Relaxed structures from a DFT study of N on O's site next to Si on Hf's site in HfO2 (P21/c)

They can include metastable forms and reference structures, such as a clean host or a free molecule. Learned potentials proposed many of the starting structures, and made any amorphous part.

A periodic cell (Hf47NO95Si, charge +3), relaxed in HSE06:
144
Lattice="-4.2463 10.3485 -5.2284 4.2463 10.3485 5.2284 11.134 -5.1742 -5.2284" pbc="T T T"
Hf 7.722 7.627 -8.981
O 6.479 6.434 -7.838
O 6.63 3.87 -7.717
O 6.651 9.105 -7.743
O 3.444 6.834 -7.077
N 9.267 8.301 -7.06
O 8.5 1.749 -7.027
Hf 5.056 2.752 -6.772
Hf 0.009 8.001 -6.739
Hf 5.096 7.979 -6.738
Hf 7.239 10.605 -6.371
Hf 7.326 0.211 -6.331
Hf 2.218 5.379 -6.328
Hf 2.213 10.558 -6.318
Hf 7.219 5.237 -6.217
O 8.915 9.329 -6.183
O 9.067 4.408 -6.115
O 9.052 -0.858 -6.044
O 3.92 4.25 -5.995
O -1.208 9.494 -5.964
O 3.919 9.456 -6.026
O 10.908 1.347 -5.351
O 10.896 11.646 -5.36
O 5.747 11.694 -5.354
O 10.893 -3.825 -5.302
O 5.762 1.341 -5.344
O 0.648 6.503 -5.347
O 5.733 6.488 -5.314
O 0.647 11.682 -5.302
O 6.241 3.854 -5.091
O 1.115 9.031 -5.115
O 6.227 9.021 -5.125
O 8.152 6.181 -4.605
O 2.955 6.069 -4.451
O 8.112 11.184 -4.529
O 8.065 0.886 -4.436
O 2.971 11.225 -4.44
O -2.15 11.329 -4.322
Hf 9.759 -0.194 -4.158
Hf 9.781 4.979 -4.172
Hf 9.809 10.114 -4.179
Hf 4.624 4.966 -4.105
Hf 4.669 10.119 -4.129
Hf -0.469 10.164 -4.125
Hf 9.797 15.283 -4.136
Hf 6.881 2.357 -3.674
Hf 12.028 2.39 -3.708
Hf 12.071 7.533 -3.682
Hf 1.773 7.552 -3.714
Hf 6.9 7.56 -3.72
Hf 1.836 12.727 -3.73
Hf 6.896 12.693 -3.732
Hf 12.022 12.711 -3.696
O 8.638 -1.737 -3.423
O 8.581 3.539 -3.437
O -1.644 8.64 -3.424
O 3.476 8.651 -3.391
O 8.605 8.673 -3.423
O 3.491 13.841 -3.396
O 8.598 13.792 -3.428
O 3.443 3.505 -3.335
O -1.798 14.006 -3.154
O 10.473 6.425 -2.792
O 10.441 11.554 -2.756
O 5.318 1.252 -2.71
O 10.427 1.279 -2.748
O 5.34 6.429 -2.718
O 0.195 6.467 -2.731
O 5.321 11.594 -2.733
O 5.343 16.785 -2.731
O 10.952 9.08 -2.561
O 0.162 11.769 -2.632
O 5.83 -1.261 -2.508
O 0.671 3.936 -2.494
O 5.782 3.909 -2.474
O 10.927 3.919 -2.513
O 5.809 9.074 -2.501
O 0.672 9.153 -2.519
O 5.822 14.248 -2.51
O 0.673 14.16 -2.411
O 7.692 6.828 -1.89
O 7.65 11.989 -1.882
O 2.52 1.678 -1.804
O 7.653 1.709 -1.832
O 12.767 1.684 -1.848
O 2.545 6.84 -1.844
O 12.778 6.879 -1.817
O 2.521 12.052 -1.814
O 2.547 17.251 -1.803
Hf -0.904 7.988 -1.552
Hf 9.365 7.976 -1.558
Hf -0.898 2.813 -1.535
Hf 4.216 2.793 -1.494
Hf 9.351 2.833 -1.538
Hf 4.253 7.95 -1.533
Hf 4.259 13.145 -1.518
Si -0.162 13.014 -1.423
Hf 1.324 0.214 -1.058
Hf 1.333 5.406 -1.084
Hf 6.478 5.39 -1.091
Hf 11.596 5.376 -1.093
Hf 1.419 10.503 -1.075
Hf 6.455 10.54 -1.081
Hf 1.386 15.771 -1.081
O 8.163 4.283 -0.779
O 13.314 4.28 -0.773
O 3.075 9.427 -0.768
O 8.161 9.425 -0.78
O 3.056 14.635 -0.787
O 2.973 4.19 -0.646
O -0.126 11.79 -0.233
O 4.88 6.481 -0.103
O 10.042 6.502 -0.141
O 4.886 11.661 -0.103
O 0.192 14.112 -0.035
O 10.496 3.844 0.101
O 0.218 3.857 0.111
O 5.382 9.001 0.128
O 10.502 9.022 0.086
O 0.205 9.054 0.101
O 5.372 14.182 0.116
O 0.238 19.364 0.138
O 5.361 3.865 0.16
O 12.364 6.05 0.795
O 2.109 6.088 0.775
O 7.234 6.091 0.776
O 2.078 11.177 0.822
O 7.231 11.261 0.771
O 2.061 16.374 0.809
Hf 3.824 5.027 1.084
Hf 8.94 4.97 1.086
Hf 3.822 10.122 1.118
Hf 8.925 10.133 1.078
Hf 3.817 15.312 1.088
Hf 11.156 7.542 1.51
Hf 6.059 7.564 1.539
Hf 6.02 12.71 1.541
O 2.617 8.631 1.834
O 2.617 13.811 1.81
O 7.731 8.683 1.862
O 4.5 6.402 2.51
O 4.449 11.605 2.526
O 4.927 9.094 2.758
Hf 3.342 7.963 3.703

A periodic cell (Hf47NO95Si, charge +2, net moment 1 μB), relaxed in HSE06:
144
Lattice="-4.2463 10.3485 -5.2284 4.2463 10.3485 5.2284 11.134 -5.1742 -5.2284" pbc="T T T"
Hf 7.673 7.521 -9.058
O 6.417 6.4 -7.854
O 6.633 3.874 -7.717
O 6.739 9.065 -7.735
O 3.444 6.855 -7.062
O 8.515 1.735 -7.025
Hf 5.058 2.763 -6.755
Hf 0.013 7.986 -6.76
Hf 5.121 7.985 -6.737
Hf 7.343 0.222 -6.297
Hf 2.221 5.388 -6.322
Hf 7.38 10.542 -6.328
Hf 2.218 10.566 -6.332
Hf 7.21 5.246 -6.226
O 9.045 4.405 -6.106
O -1.199 9.472 -6.055
O 9.056 -0.862 -6.023
O 3.931 4.281 -6.003
O 9.213 9.393 -5.976
O 3.942 9.458 -6.028
O 0.66 11.684 -5.39
O 5.804 11.661 -5.372
O 10.843 -3.854 -5.349
O 5.77 1.347 -5.327
O 10.919 1.368 -5.335
O 0.649 6.509 -5.345
O 5.728 6.497 -5.308
O 10.905 11.71 -5.324
O 6.244 3.862 -5.088
O 1.127 9.026 -5.121
O 6.273 9.016 -5.125
O 8.138 6.197 -4.611
O 8.1 11.219 -4.468
O 3.003 11.262 -4.476
O 8.093 0.889 -4.418
O 2.944 6.053 -4.427
O -2.197 11.218 -4.441
Hf 9.75 4.984 -4.162
Hf -0.454 10.121 -4.163
Hf 9.798 -0.2 -4.141
Hf 4.62 4.974 -4.096
Hf 4.681 10.129 -4.149
Hf 9.79 10.171 -4.056
Hf 9.782 15.265 -4.143
Hf 6.886 2.356 -3.672
Hf 12.015 2.394 -3.701
Hf 1.76 7.557 -3.695
Hf 6.894 7.559 -3.693
Hf 12.045 7.569 -3.69
Hf 1.791 12.669 -3.703
Hf 6.879 12.707 -3.722
Hf 12.029 12.733 -3.688
O -1.701 13.726 -3.464
O 8.671 -1.738 -3.415
O 3.466 3.471 -3.382
O 8.585 3.539 -3.424
O -1.644 8.643 -3.414
O 3.483 8.649 -3.412
O 8.59 8.682 -3.37
O 8.591 13.796 -3.412
O 3.45 13.877 -3.366
O 0.375 11.453 -2.856
O 10.463 6.428 -2.802
O 10.471 1.246 -2.725
O 5.331 1.252 -2.732
O 0.192 6.427 -2.718
O 5.33 6.433 -2.704
O 5.32 11.606 -2.745
O 10.456 11.607 -2.698
O 5.352 16.785 -2.737
O 5.832 -1.261 -2.505
O 0.68 3.921 -2.503
O 5.784 3.907 -2.46
O 10.925 3.904 -2.498
O 0.68 9.023 -2.484
O 5.802 9.086 -2.503
O 10.924 9.091 -2.468
O 5.817 14.262 -2.508
N -1.766 12.879 -2.41
O 0.443 14.204 -2.264
O 7.688 6.808 -1.88
O 7.642 12.01 -1.852
O 2.499 1.705 -1.818
O 7.672 1.696 -1.849
O 12.805 1.665 -1.844
O 2.532 6.86 -1.819
O 12.766 6.878 -1.827
O 2.552 12.066 -1.821
O 2.548 17.245 -1.827
Hf -0.907 2.813 -1.55
Hf 4.207 2.797 -1.504
Hf 9.37 2.803 -1.523
Hf -0.897 7.991 -1.535
Hf 4.215 7.987 -1.529
Hf 9.354 7.978 -1.522
Hf 4.238 13.169 -1.526
Hf 1.313 10.602 -1.158
Hf 1.332 0.195 -1.104
Hf 1.337 5.395 -1.09
Hf 6.464 5.385 -1.072
Hf 11.589 5.382 -1.099
Hf 6.441 10.552 -1.081
Si -0.638 13.5 -1.119
Hf 1.378 15.801 -1.049
O 8.152 4.258 -0.772
O 13.288 4.262 -0.775
O 8.152 9.436 -0.776
O 3.019 9.486 -0.818
O 3.037 14.648 -0.775
O 3.03 4.272 -0.731
O -0.25 12.028 -0.322
O 4.868 6.494 -0.09
O 10.042 6.498 -0.137
O 4.877 11.678 -0.117
O 0.22 3.847 0.084
O 10.479 3.837 0.109
O 5.335 9.019 0.111
O 10.494 9.023 0.124
O 0.173 9.11 0.112
O 5.369 14.195 0.11
O 0.233 19.381 0.122
O 5.346 3.864 0.219
O 0.266 14.292 0.194
O 2.072 6.026 0.823
O 12.358 6.049 0.792
O 7.229 6.1 0.767
O 1.996 11.223 0.769
O 7.21 11.241 0.78
O 2.096 16.428 0.808
Hf 3.82 5.025 1.103
Hf 8.915 4.959 1.09
Hf 3.751 10.148 1.064
Hf 8.919 10.133 1.087
Hf 3.816 15.318 1.091
Hf 11.165 7.543 1.52
Hf 6.038 7.575 1.526
Hf 6.008 12.713 1.524
O 2.592 8.644 1.815
O 7.74 8.658 1.826
O 2.605 13.832 1.825
O 4.496 6.421 2.51
O 4.423 11.604 2.49
O 4.909 9.087 2.723
Hf 3.358 7.974 3.703

A periodic cell (Hf47NO95Si, charge -1), relaxed in HSE06:
144
Lattice="-4.2463 10.3485 -5.2284 4.2463 10.3485 5.2284 11.134 -5.1742 -5.2284" pbc="T T T"
Hf 7.792 7.539 -8.917
O 6.222 6.43 -7.976
O 6.688 9.084 -7.722
N 6.292 3.753 -7.621
O 3.421 6.847 -7.074
O 8.52 6.831 -7.058
O 8.556 1.678 -7.05
Hf -0.015 7.993 -6.77
Hf 5.122 7.974 -6.755
Hf 7.298 0.244 -6.309
Hf 7.247 5.277 -6.31
Hf 2.197 5.403 -6.329
Hf 2.214 10.567 -6.298
Hf 7.35 10.56 -6.33
O 3.987 4.251 -6.077
O 9.034 -0.912 -6.009
O 9.023 4.266 -6.01
O 3.918 9.438 -5.994
O 9.036 9.45 -6.032
O -1.203 9.463 -6.014
O 10.902 -3.84 -5.352
O 10.921 1.332 -5.353
O 0.65 6.506 -5.363
O 5.755 6.509 -5.354
O 5.748 11.658 -5.357
O 10.874 11.697 -5.356
O 10.906 6.499 -5.337
O 0.651 11.679 -5.312
O 5.847 1.259 -5.221
O 1.111 9.011 -5.104
O 6.251 9.019 -5.111
O 6.352 3.983 -4.889
O 8.172 0.938 -4.453
O 2.979 6.042 -4.483
O -2.15 11.25 -4.456
O 8.111 6.087 -4.446
O 2.979 11.231 -4.418
O 8.094 11.266 -4.448
Hf 9.797 -0.214 -4.156
Hf 9.777 4.953 -4.15
Hf 9.816 15.343 -4.154
Hf 4.714 4.929 -4.114
Hf -0.471 10.111 -4.125
Hf 4.68 10.112 -4.139
Hf 9.805 10.101 -4.13
Hf 6.83 12.705 -3.777
Hf 6.88 2.363 -3.725
Hf 12.03 2.378 -3.707
Hf 1.79 7.525 -3.711
Hf 6.914 7.529 -3.714
Hf 12.019 7.538 -3.696
Hf 1.764 12.715 -3.683
Hf 11.921 12.719 -3.619
O 8.602 -1.681 -3.384
O 3.476 3.483 -3.393
O 8.625 3.469 -3.39
O 3.495 8.633 -3.407
O 8.599 8.645 -3.393
O -1.71 8.688 -3.366
O -1.641 13.818 -3.396
O 3.484 13.803 -3.406
O 8.318 14.063 -3.435
O 10.568 11.405 -2.785
O 5.307 1.264 -2.675
O 10.475 1.252 -2.73
O 0.213 6.435 -2.745
O 5.337 6.422 -2.734
O 10.45 6.402 -2.724
O 0.202 11.588 -2.715
O 5.424 11.61 -2.706
O 5.336 16.783 -2.732
O 5.817 -1.244 -2.491
O 0.67 3.921 -2.497
O 10.947 3.903 -2.504
O 10.939 8.986 -2.469
O 0.676 9.076 -2.506
O 5.812 9.109 -2.493
O 0.669 14.257 -2.475
O 5.767 14.27 -2.492
O 5.768 3.904 -2.42
Si 8.923 13.578 -1.954
O 12.807 6.827 -1.862
O 7.882 12.243 -1.88
O 2.519 1.699 -1.832
O 7.652 1.678 -1.826
O 12.791 1.692 -1.838
O 2.546 6.861 -1.84
O 7.636 6.877 -1.812
O 2.535 12.036 -1.821
O 2.53 17.23 -1.832
Hf 9.342 2.8 -1.554
Hf -0.904 2.813 -1.527
Hf 4.228 2.795 -1.497
Hf -0.911 7.974 -1.531
Hf 4.255 7.987 -1.53
Hf 9.366 7.959 -1.517
Hf -0.926 13.122 -1.52
Hf 4.219 13.169 -1.511
Hf 1.335 0.219 -1.088
Hf 1.343 5.389 -1.085
Hf 6.45 5.387 -1.077
Hf 11.589 5.387 -1.1
Hf 1.331 10.552 -1.084
Hf 6.538 10.607 -1.086
Hf 1.318 15.761 -1.071
O 13.274 4.249 -0.77
O 3.043 4.288 -0.77
O 8.148 4.281 -0.787
O 3.053 9.452 -0.796
O 8.204 9.508 -0.822
O 3.034 14.645 -0.792
O 4.894 6.529 -0.109
O 10.005 6.473 -0.117
O 4.916 11.696 -0.131
O 0.247 3.844 0.114
O 10.451 3.827 0.087
O 0.234 9.022 0.107
O 10.482 8.98 0.121
O 5.411 9.064 0.095
O 0.228 14.192 0.126
O 5.361 14.21 0.116
O 0.237 19.394 0.139
O 5.355 3.85 0.156
O 12.363 6.135 0.725
O 2.094 6.067 0.791
O 7.204 6.055 0.804
O 2.101 11.234 0.771
O 7.231 11.267 0.763
O 2.073 16.432 0.783
Hf 3.794 4.96 1.11
Hf 8.904 4.959 1.083
Hf 3.805 10.143 1.075
Hf 8.971 10.188 1.079
Hf 3.76 15.328 1.088
Hf 11.155 7.548 1.518
Hf 6.037 7.567 1.527
Hf 6.022 12.739 1.528
O 2.614 8.656 1.816
O 7.744 8.655 1.81
O 2.599 13.822 1.819
O 4.459 6.436 2.5
O 4.458 11.604 2.485
O 4.93 9.092 2.728
Hf 3.354 7.98 3.701

A periodic cell (Hf47NO95Si, charge +3), relaxed in DD-r2SCAN (22% exact exchange):
144
Lattice="-4.2408 10.328 -5.2028 4.2408 10.328 5.2028 11.0645 -5.164 -5.2028" pbc="T T T"
Hf 7.652 7.618 -8.939
O 6.409 6.43 -7.799
O 6.582 3.873 -7.685
O 6.602 9.096 -7.707
O 8.42 1.773 -6.972
O 3.389 6.847 -7.023
N 9.2 8.282 -7.02
Hf 5.016 2.75 -6.738
Hf -0.012 7.987 -6.704
Hf 5.052 7.965 -6.705
Hf 7.269 0.213 -6.3
Hf 2.185 5.371 -6.297
Hf 2.181 10.539 -6.287
Hf 7.18 10.587 -6.336
Hf 7.171 5.235 -6.193
O 8.865 9.331 -6.16
O 9.021 4.429 -6.108
O 9.003 -0.829 -6.034
O 3.895 4.266 -5.983
O 3.897 9.465 -6.015
O -1.209 9.498 -5.948
O 10.815 -3.812 -5.273
O 5.711 1.346 -5.312
O 10.83 1.35 -5.319
O 0.62 6.497 -5.315
O 5.685 6.483 -5.286
O 10.818 11.629 -5.33
O 0.62 11.666 -5.271
O 5.694 11.677 -5.321
O 6.202 3.85 -5.072
O 1.1 9.016 -5.094
O 6.187 9.007 -5.103
O 8.091 6.163 -4.569
O 8.047 11.155 -4.493
O 7.997 0.869 -4.395
O 2.912 6.043 -4.411
O 2.926 11.186 -4.397
O -2.166 11.295 -4.285
Hf 9.728 4.981 -4.154
Hf 9.747 10.1 -4.157
Hf 9.699 -0.185 -4.136
Hf 4.591 4.964 -4.086
Hf 4.634 10.108 -4.108
Hf -0.478 10.152 -4.101
Hf 9.737 15.262 -4.114
Hf 6.835 2.363 -3.657
Hf 11.955 2.392 -3.69
Hf 1.75 7.545 -3.695
Hf 11.998 7.526 -3.663
Hf 6.852 7.553 -3.7
Hf 1.813 12.709 -3.711
Hf 6.849 12.678 -3.712
Hf 11.949 12.694 -3.678
O 8.602 -1.751 -3.426
O 8.541 3.523 -3.438
O -1.633 8.607 -3.425
O 3.463 8.617 -3.393
O 8.561 8.647 -3.416
O 3.476 13.799 -3.395
O 8.56 13.752 -3.428
O 3.428 3.486 -3.335
O -1.791 13.961 -3.147
O 10.405 6.417 -2.771
O 5.276 1.253 -2.692
O 10.359 1.281 -2.729
O 5.298 6.419 -2.701
O 0.178 6.456 -2.711
O 10.374 11.536 -2.736
O 5.278 11.574 -2.714
O 5.299 16.756 -2.712
O 10.896 9.07 -2.552
O 0.147 11.747 -2.614
O 5.799 -1.251 -2.499
O 0.665 3.935 -2.486
O 5.752 3.909 -2.466
O 10.872 3.919 -2.506
O 0.667 9.14 -2.51
O 5.778 9.064 -2.491
O 5.791 14.228 -2.502
O 0.658 14.135 -2.402
O 7.634 6.836 -1.863
O 7.593 11.99 -1.856
O 2.488 1.697 -1.78
O 7.595 1.731 -1.805
O 12.685 1.702 -1.822
O 2.512 6.851 -1.816
O 12.693 6.892 -1.789
O 2.485 12.056 -1.783
O 2.51 17.241 -1.773
Hf -0.899 2.809 -1.526
Hf 4.192 2.788 -1.487
Hf 9.301 2.831 -1.531
Hf 4.228 7.936 -1.523
Hf -0.905 7.973 -1.543
Hf 9.315 7.962 -1.547
Hf 4.233 13.121 -1.509
Si -0.166 12.988 -1.411
Hf 1.312 0.214 -1.054
Hf 1.32 5.397 -1.078
Hf 6.438 5.381 -1.083
Hf 11.533 5.368 -1.088
Hf 1.405 10.483 -1.07
Hf 6.417 10.522 -1.075
Hf 1.371 15.74 -1.075
O 8.132 4.298 -0.79
O 13.259 4.297 -0.787
O 3.072 9.437 -0.784
O 8.129 9.429 -0.789
O 3.05 14.631 -0.801
O 2.965 4.198 -0.654
O -0.136 11.77 -0.224
O 4.848 6.475 -0.097
O 9.983 6.496 -0.133
O 4.853 11.646 -0.097
O 0.195 14.083 -0.036
O 10.45 3.84 0.096
O 0.22 3.852 0.105
O 0.21 9.036 0.094
O 5.36 8.986 0.124
O 10.455 9.008 0.082
O 5.35 14.158 0.111
O 0.242 19.328 0.134
O 5.339 3.86 0.157
O 12.288 6.022 0.81
O 2.083 6.06 0.789
O 7.185 6.064 0.792
O 2.052 11.138 0.838
O 7.183 11.226 0.784
O 2.033 16.322 0.825
Hf 3.805 5.018 1.086
Hf 8.899 4.968 1.082
Hf 3.805 10.11 1.114
Hf 8.884 10.121 1.075
Hf 3.8 15.29 1.084
Hf 11.102 7.536 1.503
Hf 6.028 7.556 1.533
Hf 5.991 12.694 1.534
O 2.623 8.598 1.806
O 7.709 8.652 1.839
O 2.625 13.765 1.783
O 4.476 6.392 2.503
O 4.426 11.585 2.519
O 4.915 9.082 2.741
Hf 3.336 7.949 3.686

A periodic cell (Hf47NO95Si, charge +2, net moment 1 μB), relaxed in DD-r2SCAN (22% exact exchange):
144
Lattice="-4.2408 10.328 -5.2028 4.2408 10.328 5.2028 11.0645 -5.164 -5.2028" pbc="T T T"
Hf 7.608 7.511 -9.014
O 6.352 6.392 -7.814
O 6.588 3.873 -7.683
O 6.695 9.05 -7.7
O 8.438 1.757 -6.969
O 3.393 6.865 -7.008
Hf 5.02 2.759 -6.718
Hf -0.003 7.97 -6.725
Hf 5.08 7.968 -6.702
Hf 7.289 0.221 -6.264
Hf 2.191 5.376 -6.289
Hf 2.189 10.547 -6.297
Hf 7.326 10.519 -6.295
Hf 7.166 5.242 -6.202
O 9.005 4.423 -6.098
O 9.01 -0.837 -6.011
O 3.91 4.295 -5.989
O 9.16 9.382 -5.958
O -1.194 9.477 -6.042
O 3.92 9.462 -6.015
O 10.807 6.839 -5.51
O 0.633 11.665 -5.353
O 10.769 -3.844 -5.317
O 5.721 1.349 -5.292
O 10.845 1.367 -5.304
O 0.626 6.5 -5.312
O 5.683 6.488 -5.278
O 5.756 11.642 -5.339
O 10.829 11.686 -5.291
O 6.209 3.856 -5.067
O 1.115 9.009 -5.098
O 6.234 8.999 -5.102
O 8.08 6.177 -4.575
O 8.029 0.871 -4.377
O 2.904 6.022 -4.386
O -2.213 11.177 -4.402
O 2.963 11.227 -4.434
O 8.038 11.182 -4.429
Hf 9.742 -0.194 -4.119
Hf 4.591 4.969 -4.075
Hf 9.701 4.984 -4.144
Hf -0.461 10.105 -4.139
Hf 4.647 10.117 -4.126
Hf 9.726 15.241 -4.12
Hf 9.735 10.156 -4.034
Hf 6.842 2.36 -3.653
Hf 11.946 2.393 -3.683
Hf 1.742 7.547 -3.676
Hf 6.85 7.55 -3.672
Hf 11.975 7.558 -3.668
Hf 1.763 12.653 -3.675
Hf 6.836 12.688 -3.702
Hf 11.959 12.713 -3.668
O -1.685 13.674 -3.46
O 8.637 -1.753 -3.415
O 3.456 3.446 -3.382
O 8.549 3.523 -3.425
O -1.63 8.604 -3.416
O 3.472 8.614 -3.411
O 8.552 8.652 -3.364
O 3.436 13.832 -3.361
O 8.557 13.751 -3.41
O 10.398 6.417 -2.778
O 0.355 11.431 -2.829
O 10.407 1.243 -2.705
O 5.292 1.251 -2.709
O 0.178 6.415 -2.698
O 5.291 6.421 -2.685
O 5.282 11.585 -2.724
O 10.392 11.584 -2.677
O 5.313 16.752 -2.716
O 5.804 -1.253 -2.495
O 0.678 3.918 -2.495
O 5.757 3.904 -2.451
O 10.874 3.901 -2.49
O 0.678 9.008 -2.475
O 5.774 9.073 -2.492
O 10.874 9.078 -2.46
O 5.789 14.238 -2.499
N -1.763 12.842 -2.389
O 0.443 14.166 -2.257
O 7.633 6.814 -1.851
O 2.467 1.725 -1.789
O 7.618 1.715 -1.823
O 12.727 1.679 -1.817
O 2.502 6.867 -1.79
O 12.686 6.886 -1.798
O 7.587 12.01 -1.822
O 2.519 12.063 -1.789
O 2.515 17.235 -1.795
Hf -0.904 2.806 -1.541
Hf 4.186 2.789 -1.495
Hf 9.323 2.797 -1.515
Hf -0.894 7.973 -1.527
Hf 4.194 7.969 -1.518
Hf 9.308 7.961 -1.511
Hf 4.216 13.14 -1.517
Hf 1.323 0.193 -1.098
Hf 1.326 5.382 -1.083
Hf 6.427 5.373 -1.062
Hf 11.528 5.37 -1.091
Hf 6.407 10.53 -1.073
Hf 1.302 10.577 -1.148
Si -0.633 13.469 -1.11
Hf 1.368 15.766 -1.043
O 8.124 4.27 -0.781
O 13.235 4.274 -0.788
O 8.126 9.439 -0.785
O 3.017 9.487 -0.829
O 3.036 14.641 -0.787
O 3.025 4.282 -0.741
O 4.837 6.486 -0.082
O 9.987 6.489 -0.128
O 4.848 11.658 -0.109
O 0.226 3.839 0.079
O 10.438 3.83 0.105
O 5.317 9.001 0.109
O 10.452 9.006 0.121
O 0.182 9.087 0.108
O 5.351 14.167 0.106
O 0.24 19.34 0.118
O 5.325 3.857 0.216
O 0.272 14.261 0.188
O 2.048 5.992 0.84
O 12.286 6.019 0.809
O 7.183 6.07 0.785
O 1.974 11.181 0.787
O 7.164 11.201 0.798
O 2.072 16.373 0.825
Hf 3.8 5.012 1.104
Hf 8.878 4.954 1.087
Hf 3.738 10.132 1.062
Hf 8.881 10.118 1.086
Hf 3.803 15.293 1.088
Hf 11.115 7.534 1.514
Hf 6.011 7.563 1.521
Hf 5.983 12.693 1.519
O 2.602 8.605 1.789
O 7.723 8.621 1.801
O 2.615 13.784 1.798
O 4.476 6.402 2.506
O 4.404 11.58 2.485
O 4.899 9.072 2.706
Hf 3.355 7.956 3.687

A periodic cell (Hf47NO95Si, charge -1), relaxed in DD-r2SCAN (22% exact exchange):
144
Lattice="-4.2408 10.328 -5.2028 4.2408 10.328 5.2028 11.0645 -5.164 -5.2028" pbc="T T T"
Hf 7.724 7.532 -8.875
O 6.161 6.421 -7.934
O 6.637 9.073 -7.691
N 6.244 3.75 -7.584
O 8.481 1.692 -7
O 8.443 6.84 -7.008
O 3.372 6.85 -7.024
Hf -0.035 7.976 -6.737
Hf 5.078 7.959 -6.723
Hf 7.236 0.245 -6.279
Hf 7.193 5.27 -6.281
Hf 2.165 5.391 -6.297
Hf 2.181 10.546 -6.268
Hf 7.292 10.541 -6.301
O 3.954 4.252 -6.058
O 8.982 -0.89 -5.996
O 8.972 4.28 -5.997
O 3.891 9.44 -5.981
O -1.203 9.466 -6.002
O 8.986 9.454 -6.021
O 10.825 -3.826 -5.323
O 10.843 1.335 -5.322
O 0.623 6.498 -5.331
O 5.703 6.501 -5.323
O 10.829 6.492 -5.307
O 5.695 11.641 -5.327
O 0.623 11.661 -5.282
O 10.797 11.68 -5.324
O 5.791 1.271 -5.2
O 1.095 8.994 -5.084
O 6.21 9.004 -5.092
O 6.308 3.978 -4.871
O 8.098 0.918 -4.412
O 2.938 6.018 -4.447
O 8.045 6.064 -4.408
O -2.168 11.213 -4.418
O 2.935 11.192 -4.378
O 8.026 11.231 -4.413
Hf 9.736 -0.207 -4.136
Hf 4.677 4.924 -4.094
Hf 9.717 4.951 -4.13
Hf -0.48 10.098 -4.105
Hf 4.644 10.099 -4.118
Hf 9.744 10.089 -4.11
Hf 9.755 15.319 -4.133
Hf 6.778 12.685 -3.759
Hf 6.829 2.367 -3.708
Hf 11.957 2.38 -3.69
Hf 1.768 7.517 -3.693
Hf 6.864 7.522 -3.696
Hf 11.947 7.529 -3.68
Hf 1.741 12.697 -3.666
Hf 11.847 12.702 -3.599
O 8.561 -1.692 -3.383
O 8.582 3.448 -3.391
O 3.458 3.464 -3.388
O 3.482 8.6 -3.407
O 8.557 8.615 -3.393
O -1.702 8.657 -3.365
O -1.63 13.775 -3.397
O 3.471 13.758 -3.408
O 8.282 14.014 -3.43
O 10.492 11.39 -2.765
O 5.265 1.262 -2.66
O 10.406 1.252 -2.713
O 0.196 6.425 -2.727
O 5.295 6.41 -2.715
O 10.382 6.393 -2.706
O 0.184 11.567 -2.698
O 5.377 11.591 -2.689
O 5.293 16.75 -2.714
O 5.786 -1.237 -2.483
O 0.663 3.92 -2.49
O 10.889 3.902 -2.497
O 10.882 8.977 -2.463
O 0.67 9.063 -2.499
O 5.782 9.099 -2.487
O 0.664 14.235 -2.468
O 5.739 14.246 -2.485
O 5.737 3.899 -2.413
O 7.827 12.227 -1.858
Si 8.877 13.546 -1.945
O 2.485 1.717 -1.806
O 7.593 1.698 -1.799
O 12.707 1.712 -1.814
O 12.724 6.835 -1.838
O 2.514 6.87 -1.815
O 7.577 6.887 -1.786
O 2.5 12.037 -1.795
O 2.497 17.218 -1.808
Hf -0.905 2.808 -1.521
Hf 4.202 2.79 -1.488
Hf 9.29 2.796 -1.547
Hf 9.314 7.945 -1.51
Hf -0.911 7.958 -1.523
Hf 4.231 7.972 -1.522
Hf -0.926 13.098 -1.512
Hf 4.194 13.143 -1.505
Hf 1.322 0.219 -1.084
Hf 1.329 5.379 -1.08
Hf 6.411 5.377 -1.072
Hf 11.525 5.377 -1.096
Hf 1.318 10.531 -1.08
Hf 6.503 10.589 -1.084
Hf 1.305 15.731 -1.067
O 3.037 4.302 -0.783
O 8.118 4.297 -0.801
O 13.217 4.262 -0.783
O 3.047 9.457 -0.811
O 8.173 9.509 -0.834
O 3.029 14.64 -0.807
O 4.86 6.521 -0.103
O 9.948 6.468 -0.111
O 4.884 11.678 -0.127
O 0.251 3.838 0.108
O 5.334 3.844 0.15
O 10.405 3.823 0.082
O 0.237 9.006 0.101
O 5.39 9.047 0.089
O 10.436 8.967 0.116
O 0.232 14.167 0.119
O 5.338 14.183 0.111
O 0.24 19.357 0.134
O 12.29 6.107 0.738
O 2.07 6.039 0.804
O 7.154 6.026 0.817
O 2.078 11.196 0.783
O 7.183 11.231 0.775
O 2.051 16.386 0.794
Hf 3.779 4.958 1.105
Hf 8.863 4.956 1.078
Hf 3.791 10.129 1.068
Hf 8.928 10.174 1.074
Hf 3.745 15.305 1.083
Hf 11.1 7.54 1.511
Hf 6.008 7.558 1.518
Hf 5.993 12.721 1.52
O 2.619 8.624 1.788
O 7.723 8.623 1.783
O 2.603 13.78 1.791
O 4.436 6.426 2.493
O 4.435 11.583 2.476
O 4.918 9.08 2.709
Hf 3.348 7.965 3.682
